Relaxed surfaces of Ca3SrSiGe (R-3m)

Miller indices refer to the conventional cell with roughly a = 5.2 Å, c = 50.4 Å. A slab's termination, or an adsorbate's site, needn't be the most stable one. Unless it was free, the lattice is the bulk crystal's, which may come from another functional.

A (0001) slab (6 Ca, 2 Ge, 2 Si and 2 Sr atoms), relaxed in r2SCAN:
12
Lattice="5.1446 0 0 -2.5723 4.4553 0 0 0 30.005" pbc="T T F"
Sr 0 0 7.633
Ge 0 2.97 8.835
Ca 2.572 1.485 9.88
Ca 0 2.97 11.936
Si 2.572 1.485 12.959
Ca 0 0 13.968
Ca 2.572 1.485 16.037
Si 0 0 17.046
Ca 0 2.97 18.069
Ca 0 0 20.125
Ge 0 2.97 21.17
Sr 2.572 1.485 22.372

A (0001) slab with O added as an adsorbate (6 Ca, 2 Ge, 1 O, 2 Si and 2 Sr atoms), relaxed in r2SCAN with the first 9 atoms held:
13
Lattice="5.1446 0 0 -2.5723 4.4553 0 0 0 30.005" pbc="T T F"
Sr 0 0 6.383
Ge 0 2.97 7.585
Ca 2.572 1.485 8.63
Ca 0 2.97 10.686
Si 2.572 1.485 11.709
Ca 0 0 12.718
Ca 2.572 1.485 14.787
Si 0 0 15.796
Ca 0 2.97 16.819
Ca -2.459 4.389 19.049
Ge 0.042 2.944 19.85
O -1.367 3.76 20.92
Sr 2.658 1.434 21.146

A (0001) slab with O added as an adsorbate (6 Ca, 2 Ge, 1 O, 2 Si and 2 Sr atoms), relaxed in r2SCAN with the first 9 atoms held:
13
Lattice="5.1446 0 0 -2.5723 4.4553 0 0 0 30.005" pbc="T T F"
Sr 0 0 6.383
Ge 0 2.97 7.585
Ca 2.572 1.485 8.63
Ca 0 2.97 10.686
Si 2.572 1.485 11.709
Ca 0 0 12.718
Ca 2.572 1.485 14.787
Si 0 0 15.796
Ca 0 2.97 16.819
Ca 0.298 0.092 18.738
O -1.048 2.607 18.85
Ge 0.466 3.037 20.014
Sr 3.024 1.694 20.867

A (0001) slab with S added as an adsorbate (6 Ca, 2 Ge, 1 S, 2 Si and 2 Sr atoms), relaxed in r2SCAN with the first 9 atoms held:
13
Lattice="5.1446 0 0 -2.5723 4.4553 0 0 0 30.005" pbc="T T F"
Sr 0 0 6.383
Ge 0 2.97 7.585
Ca 2.572 1.485 8.63
Ca 0 2.97 10.686
Si 2.572 1.485 11.709
Ca 0 0 12.718
Ca 2.572 1.485 14.787
Si 0 0 15.796
Ca 0 2.97 16.819
Ca 2.566 4.452 18.824
Ge -0.007 2.966 19.707
Sr 2.579 1.49 21.438
S 0.014 2.979 22.083

A (0001) slab with S added as an adsorbate (6 Ca, 2 Ge, 1 S, 2 Si and 2 Sr atoms, net moment 2 μB), relaxed in r2SCAN with the first 9 atoms held:
13
Lattice="5.1446 0 0 -2.5723 4.4553 0 0 0 30.005" pbc="T T F"
Sr 0 0 6.383
Ge 0 2.97 7.585
Ca 2.572 1.485 8.63
Ca 0 2.97 10.686
Si 2.572 1.485 11.709
Ca 0 0 12.718
Ca 2.572 1.485 14.787
Si 0 0 15.796
Ca 0 2.97 16.819
Ca 2.54 4.436 19.217
Ge -0.051 2.939 19.744
Sr 2.749 1.588 21.837
S 0.188 0.109 22.02
